Relaxed point defects in ZnInAsSe (Pmn21)

Each is one defect in a periodic cell, named by the atoms that it adds and removes. Nearby atoms may have rearranged, and its site needn't be the most stable one. Unless it was free, the lattice is the bulk crystal's, which may come from another functional.

Zn in place of one As atom (As11In12Se12Zn13, charge +3), relaxed in r2SCAN:
48
Lattice="0 8.3463 -5.8651 0 8.3463 5.8651 12.5634 0 0" pbc="T T T"
Se 2.094 9.262 -4.531
Se 6.284 9.268 -4.47
Se 10.474 9.264 -4.517
In 2.175 11.523 -3.072
In 10.345 11.541 -3.106
Zn 2.224 7.333 -2.957
Zn 6.284 7.308 -2.97
Zn 10.325 7.328 -2.954
In 6.272 11.483 -2.991
Zn 0.002 10.003 -2.354
Se 12.551 7.494 -1.623
As 12.561 3.005 -1.464
Se 4.224 7.385 -1.542
Se 8.335 7.389 -1.534
As 4.209 2.976 -1.436
As 8.35 2.977 -1.437
As 4.156 11.307 -1.418
As 8.394 11.316 -1.425
Zn 0.002 1.051 -0.062
In 4.237 13.56 -0.111
In 8.315 13.568 -0.116
Zn 4.261 1.015 -0.033
Zn 8.306 1.015 -0.039
In 0.013 5.123 0.003
In 4.224 5.163 -0.038
In 8.329 5.165 -0.039
Zn 4.239 9.318 -0.033
Zn 8.347 9.33 -0.034
In 12.558 14.044 0.323
Zn 0.008 8.903 0.372
Se 2.136 9.293 1.387
Se 6.29 9.296 1.359
Se 10.444 9.304 1.386
As 2.097 5.413 1.497
As 6.279 5.364 1.526
As 10.475 5.428 1.472
As 2.199 13.684 1.513
As 6.278 13.698 1.471
As 10.352 13.684 1.508
Zn 6.285 7.36 2.887
Zn 10.425 7.354 2.947
In 2.114 11.491 2.934
In 6.279 11.5 2.864
In 10.445 11.499 2.935
Zn 2.156 7.35 2.958
Se 0.005 7.45 4.258
Se 4.217 7.428 4.299
Se 8.363 7.433 4.29

Zn in place of one As atom (As11In12Se12Zn13, charge -1), relaxed in r2SCAN:
48
Lattice="0 8.3463 -5.8651 0 8.3463 5.8651 12.5634 0 0" pbc="T T T"
Se 2.114 9.317 -4.463
Se 6.275 9.293 -4.512
Se 10.441 9.299 -4.47
In 6.273 11.537 -3.062
Zn 2.123 7.316 -2.99
Zn 10.459 7.302 -2.991
Zn 6.282 7.364 -2.91
In 2.169 11.421 -2.678
In 10.39 11.401 -2.692
Se 0.008 7.231 -1.587
As 4.155 2.999 -1.466
As 8.407 2.995 -1.466
Se 4.176 7.417 -1.541
Se 8.392 7.416 -1.546
As 12.561 2.985 -1.434
Zn 12.555 11.263 -1.419
As 4.353 11.363 -1.361
As 8.205 11.354 -1.37
In 0.02 13.596 -0.393
Zn 12.559 9.169 -0.172
Zn 4.157 1.022 -0.04
Zn 8.391 1.021 -0.038
In 4.128 5.185 -0.021
In 8.433 5.185 -0.027
Zn 4.219 9.367 -0.002
Zn 8.335 9.363 -0.003
In 4.183 13.57 0.027
In 8.398 13.561 0.012
Zn 12.561 1.073 0.054
In 12.559 5.111 0.062
Se 2.067 9.311 1.3
Se 10.487 9.296 1.307
As 6.281 5.394 1.438
Se 6.274 9.265 1.441
As 2.007 13.731 1.424
As 10.571 13.72 1.411
As 6.295 13.756 1.533
As 2.094 5.268 1.605
As 10.461 5.257 1.607
In 2.057 11.54 2.847
In 10.504 11.534 2.841
Zn 2.087 7.349 2.854
Zn 10.479 7.339 2.863
In 6.281 11.528 2.908
Zn 6.28 7.304 2.955
Se 0.003 7.605 4.243
Se 4.175 7.408 4.301
Se 8.387 7.407 4.302

Zn in place of one As atom (As11In12Se12Zn13, charge -3), relaxed in r2SCAN:
48
Lattice="0 8.3463 -5.8651 0 8.3463 5.8651 12.5634 0 0" pbc="T T T"
Se 2.128 9.261 -4.552
Se 10.429 9.25 -4.565
Se 6.287 9.327 -4.512
Zn 6.284 7.368 -2.989
Zn 2.102 7.375 -2.936
Zn 10.467 7.367 -2.942
In 1.809 11.513 -2.934
In 6.276 11.518 -2.863
In 10.745 11.477 -2.935
Se 4.222 7.465 -1.558
Se 8.345 7.46 -1.559
Se 0.002 7.436 -1.54
As 4.095 11.354 -1.502
As 8.458 11.358 -1.501
As 4.178 2.992 -1.437
As 8.386 3.003 -1.444
As 12.561 2.977 -1.424
Zn 12.562 11.147 -1.277
In 0.022 13.395 -0.203
Zn 8.373 0.989 -0.068
In 4.181 5.22 -0.054
In 12.562 5.232 -0.079
Zn 0.004 0.981 -0.027
Zn 4.188 0.983 -0.048
In 8.393 5.223 -0.046
Zn 4.177 9.441 -0.02
Zn 8.372 9.439 -0.024
In 4.147 13.48 0.007
In 8.431 13.477 0.012
Zn 12.536 9.359 0.126
As 2.106 5.365 1.45
Se 6.275 9.302 1.387
As 6.283 5.333 1.473
As 10.463 5.351 1.466
Se 10.382 9.236 1.48
Se 2.162 9.254 1.465
As 6.288 13.708 1.495
As 2.049 13.759 1.525
As 10.536 13.755 1.513
Zn 2.098 7.292 2.922
Zn 6.279 7.298 2.885
Zn 10.46 7.274 2.942
In 2.074 11.529 2.877
In 6.279 11.515 2.914
In 10.49 11.528 2.869
Se 8.34 7.345 4.316
Se 0.002 7.442 4.282
Se 4.216 7.355 4.314

Zn in place of one As atom (As11In12Se12Zn13, charge +2, atomic moments summing to 0.6 μB), relaxed in r2SCAN:
48
Lattice="0 8.3463 -5.8651 0 8.3463 5.8651 12.5634 0 0" pbc="T T T"
Se 2.125 9.268 -4.585
Se 10.451 9.279 -4.567
Se 6.285 9.269 -4.497
Zn 6.278 7.339 -2.95
Zn 2.194 7.372 -3.006
Zn 10.35 7.382 -2.992
In 6.282 11.497 -3.036
In 2.141 11.441 -2.943
In 10.445 11.48 -2.941
Zn 0.004 10.169 -2.094
Se 4.193 7.385 -1.557
Se 12.554 7.528 -1.627
As 4.209 2.98 -1.461
As 8.35 2.976 -1.462
As 12.561 3.018 -1.457
Se 8.351 7.397 -1.549
As 4.232 11.317 -1.435
As 8.34 11.339 -1.446
Zn 4.248 1.01 -0.058
Zn -0.001 1.05 -0.056
In 8.361 5.161 -0.052
Zn 4.255 9.332 -0.061
Zn 8.309 9.358 -0.068
In 4.251 13.55 -0.112
In 8.308 13.563 -0.11
Zn 8.332 1.016 -0.046
In 12.56 5.131 0.046
In 4.185 5.159 -0.042
In 12.554 14.04 0.287
Zn 0.005 8.872 0.412
Se 2.149 9.284 1.383
Se 6.285 9.276 1.369
Se 10.422 9.299 1.373
As 2.099 5.331 1.536
As 6.276 5.363 1.47
As 10.449 5.354 1.518
As 2.192 13.684 1.494
As 6.277 13.728 1.487
As 10.358 13.696 1.506
In 6.279 11.506 2.843
Zn 2.164 7.309 2.924
Zn 6.288 7.323 2.88
Zn 10.409 7.326 2.917
In 2.102 11.497 2.924
In 10.458 11.501 2.923
Se 0.001 7.457 4.234
Se 4.223 7.412 4.281
Se 8.352 7.424 4.282

Zn in place of one As atom (As11In12Se12Zn13, charge -2, atomic moments summing to 0.6 μB), loosely relaxed in r2SCAN:
48
Lattice="0 8.3463 -5.8651 0 8.3463 5.8651 12.5634 0 0" pbc="T T T"
Se 2.123 9.197 -4.595
Se 6.278 9.305 -4.486
Se 10.449 9.307 -4.513
Zn 2.101 7.33 -2.954
Zn 6.272 7.328 -2.98
In 1.823 11.366 -3.025
In 10.789 11.627 -3.007
Zn 10.458 7.416 -2.908
In 6.3 11.503 -2.874
Se 4.197 7.412 -1.556
Se 0.017 7.458 -1.545
Se 8.333 7.461 -1.55
As 4.085 11.327 -1.515
As 8.515 11.373 -1.51
As 4.181 2.997 -1.438
As 8.372 2.985 -1.435
As 12.562 2.981 -1.42
Zn 0.019 11.188 -1.256
Zn 4.214 0.994 -0.059
In 0.006 5.242 -0.087
In 8.357 5.212 -0.064
In 12.442 13.419 -0.112
Zn 8.377 1.002 -0.018
Zn 12.537 0.972 -0.041
In 4.171 5.192 -0.011
Zn 4.189 9.404 -0.043
Zn 8.396 9.446 -0.031
In 4.121 13.47 -0.018
In 8.403 13.502 -0.006
Zn 0.11 9.344 0.129
As 10.449 5.446 1.409
Se 6.29 9.303 1.369
Se 10.454 9.295 1.419
As 2.076 5.319 1.503
As 6.283 5.336 1.497
Se 2.206 9.221 1.49
As 2.015 13.721 1.491
As 6.258 13.692 1.472
As 10.452 13.785 1.575
Zn 6.294 7.317 2.89
Zn 10.461 7.345 2.918
In 2.076 11.516 2.882
In 6.279 11.508 2.904
In 10.479 11.533 2.893
Zn 2.101 7.262 2.966
Se 4.226 7.355 4.318
Se 8.364 7.387 4.316
Se 12.545 7.407 4.296

Zn in place of one In atom (As12In11Se12Zn13, charge -1), relaxed in r2SCAN:
48
Lattice="0 8.3463 -5.8651 0 8.3463 5.8651 12.5634 0 0" pbc="T T T"
Se 2.085 9.291 -4.476
Se 6.28 9.295 -4.493
Se 10.474 9.291 -4.474
Zn 2.083 7.283 -2.987
Zn 6.283 7.328 -2.957
Zn 10.485 7.282 -2.987
In 2.039 11.494 -2.922
In 6.279 11.499 -2.946
In 10.519 11.495 -2.922
Se 0.002 7.415 -1.555
Se 4.184 7.396 -1.562
Se 8.382 7.399 -1.564
As 4.163 2.988 -1.452
As 8.394 2.99 -1.451
As 12.56 2.968 -1.43
As 4.176 11.338 -1.425
As 8.382 11.338 -1.426
As 12.561 11.464 -1.326
Zn 12.561 9.405 -0.05
Zn 4.169 1.013 -0.022
Zn 8.391 1.014 -0.022
Zn 12.562 0.962 -0.041
In 0.002 5.188 -0.036
In 4.181 5.185 -0.029
In 8.384 5.187 -0.03
Zn 4.172 9.353 -0.018
Zn 8.387 9.354 -0.017
In 4.134 13.539 0.009
In 8.433 13.539 0.009
Zn 0.003 13.563 -0.048
Se 2.085 9.275 1.389
Se 6.28 9.282 1.379
Se 10.476 9.275 1.389
As 1.96 13.707 1.412
As 10.606 13.708 1.411
As 2.092 5.353 1.51
As 6.282 5.359 1.5
As 10.472 5.353 1.507
As 6.283 13.706 1.485
Zn 2.042 7.325 2.942
Zn 6.282 7.334 2.927
Zn 10.518 7.324 2.941
In 2.066 11.541 2.857
In 6.278 11.504 2.904
In 10.491 11.543 2.857
Se 4.182 7.4 4.313
Se 8.384 7.4 4.313
Se -0.001 7.31 4.372

In in place of one Se atom (As12In13Se11Zn12, charge +1), loosely relaxed in r2SCAN:
48
Lattice="0 8.3463 -5.8651 0 8.3463 5.8651 12.5634 0 0" pbc="T T T"
Se 2.038 9.167 -4.548
Se 6.275 9.287 -4.456
Se 10.392 9.349 -4.416
Zn 10.487 7.301 -2.984
In 2.085 11.367 -2.986
In 6.228 11.502 -2.96
Zn 2.091 7.26 -2.929
Zn 6.291 7.323 -2.929
In 10.467 11.567 -2.86
Se 8.401 7.388 -1.571
Se 12.562 7.399 -1.568
As 12.545 3.065 -1.469
Se 4.18 7.391 -1.546
As 4.25 2.905 -1.414
As 8.463 3.054 -1.441
As 0.035 11.238 -1.411
As 4.15 11.26 -1.402
As 8.316 11.397 -1.444
In 0.361 13.526 -0.204
In 4.22 5.15 -0.092
Zn 8.278 9.384 -0.125
Zn 4.197 0.964 0.019
Zn 8.337 1.094 -0.017
In 8.383 5.225 0.013
In 12.512 5.254 -0.012
Zn 4.148 9.294 0.037
Zn 12.561 9.286 0.019
In 4.281 13.434 0.039
In 8.454 13.575 -0.01
Zn 12.43 1.377 0.2
Se 10.362 9.433 1.244
As 10.679 13.805 1.314
As 2.109 5.211 1.446
Se 6.262 9.279 1.377
As 6.256 5.356 1.499
Se 2.014 9.123 1.521
As 6.371 13.691 1.538
As 10.476 5.466 1.616
As 2.208 13.598 1.591
Zn 10.07 7.607 2.781
In 10.491 11.624 2.789
Zn 2.387 7.038 2.941
Zn 6.245 7.328 2.893
In 6.341 11.481 2.919
In 2.15 11.393 2.956
In 12.338 7.521 4.105
Se 4.274 7.32 4.401
Se 8.235 7.468 4.352

In in place of one Se atom (As12In13Se11Zn12, charge +3), loosely relaxed in r2SCAN:
48
Lattice="0 8.3463 -5.8651 0 8.3463 5.8651 12.5634 0 0" pbc="T T T"
Se 6.278 9.269 -4.457
Se 2.115 9.27 -4.433
Se 10.442 9.279 -4.433
In 6.271 11.488 -2.984
Zn 2.101 7.327 -2.887
Zn 6.286 7.338 -2.912
Zn 10.47 7.331 -2.894
In 2.151 11.484 -2.894
In 10.399 11.479 -2.876
Se 0.002 7.367 -1.56
As 0.008 2.966 -1.46
Se 4.189 7.393 -1.538
Se 8.383 7.387 -1.537
As 12.562 11.268 -1.458
As 4.245 2.962 -1.406
As 8.343 2.966 -1.408
As 4.224 11.306 -1.396
As 8.318 11.306 -1.395
In 4.253 5.177 -0.057
Zn 0.009 9.292 -0.069
Zn 4.201 1.041 0.034
Zn 8.349 1.048 0.033
In 8.339 5.174 -0.049
In 12.559 5.206 -0.043
Zn 4.266 9.321 -0.033
Zn 8.281 9.319 -0.038
In 4.239 13.481 -0.004
In 8.335 13.486 -0.012
In 0.009 13.16 0.257
Zn 12.561 1.433 0.376
Se 6.277 9.248 1.422
Se 2.086 9.3 1.401
Se 10.47 9.311 1.382
As 2.115 5.278 1.471
As 10.463 5.287 1.501
As 6.29 5.367 1.53
As 2.145 13.735 1.519
As 6.289 13.717 1.546
As 10.43 13.74 1.509
Zn 2.755 7.258 2.59
Zn 9.788 7.285 2.571
In 6.293 11.489 2.878
Zn 6.278 7.315 2.962
In 2.179 11.542 2.962
In 10.404 11.545 2.951
In 12.55 7.981 3.349
Se 4.269 7.395 4.408
Se 8.292 7.405 4.401

In in place of one Se atom (As12In13Se11Zn12, charge -1), relaxed in r2SCAN:
48
Lattice="0 8.3463 -5.8651 0 8.3463 5.8651 12.5634 0 0" pbc="T T T"
Se 2.093 9.288 -4.502
Se 6.276 9.312 -4.452
Se 10.454 9.284 -4.498
Zn 2.089 7.273 -3.002
Zn 6.282 7.313 -2.966
Zn 10.48 7.269 -3.003
In 2.076 11.538 -2.978
In 10.499 11.532 -2.976
In 6.293 11.569 -2.989
Se 0.001 7.429 -1.596
Se 4.18 7.405 -1.599
Se 8.389 7.401 -1.597
As 0 3.122 -1.459
As 0.007 11.222 -1.45
As 4.201 11.378 -1.481
As 8.381 11.375 -1.468
As 4.169 2.972 -1.44
As 8.376 2.977 -1.425
In 12.545 13.594 -0.344
In 4.151 5.192 -0.059
Zn 4.199 9.39 -0.106
Zn 8.371 9.382 -0.099
Zn 4.208 1.013 -0.019
Zn 8.338 1.017 -0.009
In 8.428 5.2 -0.048
In 0.008 5.299 -0.009
Zn 12.562 9.31 -0.002
In 4.155 13.536 0
In 8.406 13.526 0.026
Zn 12.552 1.357 0.118
Se 2.164 9.312 1.309
Se 6.286 9.301 1.323
Se 10.412 9.293 1.326
As 6.289 5.386 1.42
As 2.004 13.674 1.431
As 2.116 5.457 1.543
As 10.558 13.649 1.458
As 6.272 13.679 1.507
As 10.471 5.459 1.556
Zn 6.291 7.338 2.847
In 2.105 11.501 2.849
In 6.275 11.481 2.911
In 10.445 11.478 2.876
Zn 2.301 7.456 3.032
Zn 10.265 7.447 3.063
In 0.021 7.632 4.121
Se 4.345 7.402 4.347
Se 8.223 7.402 4.366

In in place of one Se atom (As12In13Se11Zn12, charge -3), loosely relaxed in r2SCAN:
48
Lattice="0 8.3463 -5.8651 0 8.3463 5.8651 12.5634 0 0" pbc="T T T"
Se 6.287 9.281 -4.438
Se 2.213 9.324 -4.326
Se 10.374 9.319 -4.348
In 6.288 11.572 -2.989
Zn 2.133 7.289 -2.909
Zn 6.283 7.303 -2.916
Zn 10.432 7.307 -2.907
In 2.046 11.607 -2.915
In 10.527 11.595 -2.931
Se 0.001 7.501 -1.578
As 4.18 2.911 -1.452
As 8.36 2.906 -1.467
Se 4.226 7.382 -1.523
Se 8.338 7.395 -1.523
As 4.211 11.422 -1.457
As 8.366 11.422 -1.457
As 12.552 2.615 -1.321
As 0.002 11.497 -1.32
In 12.558 5.097 -0.278
In 8.402 5.11 -0.069
Zn 4.238 9.423 -0.11
Zn 8.334 9.431 -0.094
Zn 12.561 9.434 -0.08
In 12.552 13.975 -0.128
Zn 4.199 0.971 0.006
Zn 8.374 0.979 0.006
In 4.138 5.113 -0.043
In 4.135 13.541 0.071
In 8.438 13.548 0.065
Zn 0.036 0.619 0.333
Se 2.193 9.318 1.231
Se 10.38 9.308 1.244
As 2.049 5.386 1.425
As 6.28 5.372 1.418
As 10.488 5.371 1.4
Se 6.28 9.251 1.35
As 6.287 13.684 1.535
As 2.031 13.638 1.591
As 10.531 13.643 1.607
Zn 6.287 7.278 2.943
Zn 10.384 7.326 2.875
Zn 2.198 7.37 2.879
In 2.014 11.383 2.933
In 6.265 11.443 2.887
In 10.532 11.381 2.932
In 0.003 7.745 3.996
Se 4.256 7.361 4.334
Se 8.316 7.375 4.334

In in place of one Se atom (As12In13Se11Zn12, charge +2, atomic moments summing to 0.5 μB), relaxed in r2SCAN:
48
Lattice="0 8.3463 -5.8651 0 8.3463 5.8651 12.5634 0 0" pbc="T T T"
Se 6.275 9.286 -4.451
Se 2.11 9.261 -4.437
Se 10.435 9.27 -4.438
In 6.272 11.53 -3.006
Zn 2.098 7.298 -2.902
Zn 6.282 7.339 -2.903
Zn 10.466 7.305 -2.906
In 2.106 11.441 -2.859
In 10.443 11.443 -2.849
As 0.001 2.954 -1.454
Se -0.001 7.378 -1.539
Se 4.181 7.419 -1.53
Se 8.384 7.417 -1.531
As 4.199 2.999 -1.395
As 8.372 2.999 -1.398
As 12.559 11.234 -1.375
As 4.234 11.356 -1.421
As 8.309 11.359 -1.42
In 12.557 5.187 -0.076
Zn 4.197 1.056 0.029
Zn 8.341 1.058 0.025
In 4.233 5.217 -0.037
In 8.342 5.215 -0.038
Zn 0.008 9.266 0.017
Zn 4.257 9.385 -0.039
Zn 8.304 9.387 -0.043
In 0.012 13.477 -0.023
In 4.203 13.508 0.027
In 8.376 13.516 0.023
Zn 12.555 1.411 0.355
Se 2.145 9.347 1.344
Se 10.421 9.363 1.326
Se 6.282 9.303 1.419
As 2.075 5.297 1.538
As 6.286 5.423 1.532
As 2.09 13.71 1.515
As 6.289 13.731 1.541
As 10.491 13.717 1.508
As 10.49 5.3 1.55
Zn 2.689 7.38 2.595
Zn 9.906 7.404 2.588
In 2.133 11.526 2.931
In 6.285 11.524 2.921
In 10.436 11.531 2.923
Zn 6.286 7.378 2.97
In 0.006 6.784 3.425
Se 4.256 7.415 4.398
Se 8.324 7.422 4.383

In in place of one Se atom (As12In13Se11Zn12, charge -2, atomic moments summing to 0.6 μB), loosely relaxed in r2SCAN:
48
Lattice="0 8.3463 -5.8651 0 8.3463 5.8651 12.5634 0 0" pbc="T T T"
Se 2.14 9.273 -4.39
Se 6.279 9.272 -4.443
Se 10.355 9.327 -4.327
In 6.279 11.559 -3.011
Zn 2.135 7.281 -2.906
Zn 6.282 7.292 -2.934
Zn 10.444 7.289 -2.91
In 2.053 11.543 -2.936
In 10.511 11.604 -2.897
Se 0.006 7.423 -1.558
As 4.205 2.886 -1.451
Se 4.228 7.395 -1.536
Se 8.346 7.391 -1.542
As 4.209 11.384 -1.468
As 8.344 11.417 -1.457
As 12.547 2.775 -1.354
As 8.368 2.933 -1.446
As 0.012 11.485 -1.33
In 0.007 5.128 -0.102
In 4.187 5.111 -0.098
In 8.408 5.14 -0.057
Zn 0.01 9.414 -0.089
Zn 4.237 9.411 -0.084
Zn 8.318 9.415 -0.112
Zn 4.192 0.952 0.009
Zn 8.366 0.995 0.002
In 4.155 13.523 0.031
In 8.432 13.556 0.042
In 0.073 13.915 -0.034
Zn 12.476 0.79 0.277
Se 2.179 9.299 1.24
Se 10.377 9.353 1.22
As 2.131 5.339 1.429
As 6.284 5.376 1.421
Se 6.288 9.245 1.353
As 10.472 5.41 1.471
As 6.29 13.672 1.518
As 2.1 13.613 1.624
As 10.528 13.654 1.574
Zn 2.169 7.326 2.863
Zn 6.279 7.283 2.946
Zn 10.349 7.457 2.863
In 2.056 11.356 2.931
In 6.284 11.437 2.882
In 10.499 11.415 2.911
In 12.559 7.661 4.028
Se 4.244 7.354 4.325
Se 8.31 7.394 4.331

In in place of one As atom (As11In13Se12Zn12, charge -2), loosely relaxed in r2SCAN:
48
Lattice="0 8.3463 -5.8651 0 8.3463 5.8651 12.5634 0 0" pbc="T T T"
Se 2.136 9.249 -4.562
Se 10.422 9.242 -4.569
Se 6.285 9.322 -4.52
Zn 6.284 7.37 -2.996
In 2.011 11.509 -3.031
In 10.546 11.494 -3.034
Zn 2.115 7.39 -2.913
Zn 10.458 7.381 -2.921
In 6.279 11.516 -2.909
Se 4.229 7.467 -1.559
Se 8.34 7.463 -1.563
Se 0.003 7.392 -1.533
As 4.153 11.352 -1.478
As 8.405 11.355 -1.478
As 4.18 2.99 -1.444
As 8.381 2.996 -1.446
As 12.56 2.97 -1.433
In 12.562 11.156 -1.309
Zn 4.198 0.985 -0.061
Zn 8.363 0.987 -0.073
In 0 5.192 -0.061
In 4.198 5.222 -0.075
In 8.372 5.223 -0.071
In 0.013 13.549 -0.082
Zn 0.001 0.999 -0.02
Zn 4.187 9.422 -0.017
Zn 8.361 9.42 -0.022
In 4.16 13.496 0.004
In 8.411 13.493 0.007
Zn 12.549 9.214 0.2
As 2.125 5.387 1.434
As 10.443 5.382 1.44
Se 6.275 9.297 1.389
As 6.283 5.34 1.468
Se 2.174 9.235 1.479
Se 10.378 9.233 1.479
As 6.285 13.708 1.501
As 10.493 13.767 1.541
As 2.084 13.772 1.551
Zn 6.281 7.301 2.883
In 2.078 11.522 2.88
In 6.279 11.51 2.908
In 10.481 11.523 2.876
Zn 2.118 7.28 2.953
Zn 10.443 7.278 2.954
Se 8.336 7.348 4.316
Se 4.226 7.354 4.316
Se 12.562 7.456 4.283

In in place of one As atom (As11In13Se12Zn12, charge -1, atomic moments summing to 0.6 μB), loosely relaxed in r2SCAN:
48
Lattice="0 8.3463 -5.8651 0 8.3463 5.8651 12.5634 0 0" pbc="T T T"
Se 2.131 9.211 -4.572
Se 6.284 9.309 -4.496
Se 10.439 9.255 -4.535
In 2.043 11.457 -3.128
In 10.562 11.554 -3.121
Zn 6.278 7.345 -2.987
Zn 2.112 7.36 -2.91
Zn 10.444 7.386 -2.894
In 6.291 11.508 -2.919
Se 4.216 7.439 -1.555
Se 8.33 7.45 -1.554
Se 0.003 7.392 -1.54
As 4.125 11.344 -1.467
As 8.459 11.355 -1.475
As -0.001 2.968 -1.434
As 4.182 2.993 -1.443
As 8.378 2.985 -1.441
In 0.011 11.182 -1.279
Zn 4.215 0.999 -0.057
In 4.193 5.204 -0.055
In 8.347 5.209 -0.075
In 12.561 5.19 -0.08
Zn 8.365 0.996 -0.045
Zn 12.556 1.001 -0.023
Zn 4.188 9.391 -0.02
Zn 8.378 9.401 -0.023
In 4.145 13.513 0
In 8.405 13.514 -0.001
In 12.518 13.586 -0.044
Zn 0.027 9.183 0.193
As 10.441 5.436 1.409
Se 6.284 9.3 1.374
As 6.278 5.346 1.488
As 2.096 5.389 1.453
Se 2.181 9.23 1.475
Se 10.412 9.25 1.453
As 6.276 13.696 1.488
As 2.063 13.755 1.536
As 10.459 13.775 1.567
Zn 6.285 7.319 2.891
In 2.082 11.516 2.883
In 6.282 11.505 2.906
In 10.479 11.521 2.887
Zn 2.117 7.288 2.968
Zn 10.449 7.307 2.956
Se 4.226 7.369 4.319
Se 8.349 7.372 4.317
Se 12.56 7.455 4.289

In in place of one Zn atom (As12In13Se12Zn11, charge +1), relaxed in r2SCAN:
48
Lattice="0 8.3463 -5.8651 0 8.3463 5.8651 12.5634 0 0" pbc="T T T"
Se 6.279 9.281 -4.465
Se 2.175 9.286 -4.42
Se 10.38 9.285 -4.42
In 6.279 11.504 -2.966
Zn 2.1 7.291 -2.903
Zn 6.282 7.332 -2.932
Zn 10.464 7.291 -2.903
In 2.111 11.542 -2.917
In 10.444 11.541 -2.917
Se 0 7.412 -1.552
As 12.559 3.132 -1.541
Se 4.191 7.401 -1.546
Se 8.371 7.402 -1.545
As 4.197 2.975 -1.426
As 8.357 2.977 -1.429
As 4.203 11.328 -1.41
As 8.354 11.329 -1.41
As 12.559 11.31 -1.433
Zn 4.237 1.001 -0.024
Zn 8.318 1.006 -0.025
In 12.56 1.043 -0.042
In 0 5.246 0.015
In 4.209 5.187 -0.042
In 8.353 5.187 -0.043
Zn 4.189 9.344 -0.01
Zn 8.372 9.346 -0.01
Zn 12.561 9.351 -0.007
In -0.001 13.479 0.006
In 4.212 13.547 -0.037
In 8.352 13.546 -0.038
Se 2.091 9.279 1.377
Se 6.281 9.278 1.374
Se 10.468 9.275 1.38
As 2.118 5.355 1.492
As 6.28 5.364 1.507
As 10.444 5.353 1.49
As 2.111 13.721 1.485
As 6.281 13.716 1.515
As 10.45 13.722 1.486
Zn 2.149 7.328 2.893
Zn 6.281 7.341 2.911
Zn 10.406 7.323 2.893
In 2.162 11.5 2.853
In 6.276 11.488 2.88
In 10.393 11.499 2.852
Se -0.001 7.307 4.239
Se 4.2 7.411 4.311
Se 8.361 7.411 4.313

In in place of one Zn atom (As12In13Se12Zn11, charge -1), relaxed in r2SCAN:
48
Lattice="0 8.3463 -5.8651 0 8.3463 5.8651 12.5634 0 0" pbc="T T T"
In 12.504 8.576 -5.326
Se 6.253 9.314 -4.476
Se 2.48 9.397 -4.294
Se 10 9.439 -4.249
Zn 2.157 7.37 -2.935
Zn 6.283 7.401 -2.899
Zn 10.422 7.399 -2.927
In 6.286 11.516 -2.932
In 2.142 11.597 -2.921
In 10.413 11.631 -2.897
Se 0.007 7.388 -1.577
As 4.205 2.969 -1.53
As 8.358 2.992 -1.524
Se 4.222 7.395 -1.501
Se 8.342 7.408 -1.501
As 0.002 11.326 -1.454
As 4.214 11.404 -1.366
As 12.557 2.758 -1.306
As 8.345 11.434 -1.345
Zn 4.269 1.047 -0.065
Zn 8.245 1.071 -0.062
In 0.001 5.088 -0.097
In 4.246 5.12 -0.079
In 8.331 5.143 -0.07
Zn -0.001 9.333 -0.059
In 0.005 13.578 -0.101
Zn 4.189 9.383 -0.028
Zn 8.374 9.397 -0.029
In 4.184 13.596 0.022
In 8.374 13.623 0.044
Se 2.099 9.33 1.33
Se 10.467 9.339 1.334
As 2.138 5.336 1.384
As 10.438 5.358 1.398
Se 6.284 9.278 1.361
As 6.285 5.35 1.506
As 2.059 13.727 1.52
As 6.273 13.8 1.535
As 10.511 13.76 1.521
Zn 2.18 7.318 2.744
Zn 10.413 7.337 2.763
In 6.285 11.524 2.811
Zn 6.294 7.333 2.915
In 2 11.501 2.94
In 10.561 11.523 2.936
Se 0.022 7.168 3.916
Se 4.186 7.415 4.279
Se 8.39 7.431 4.288
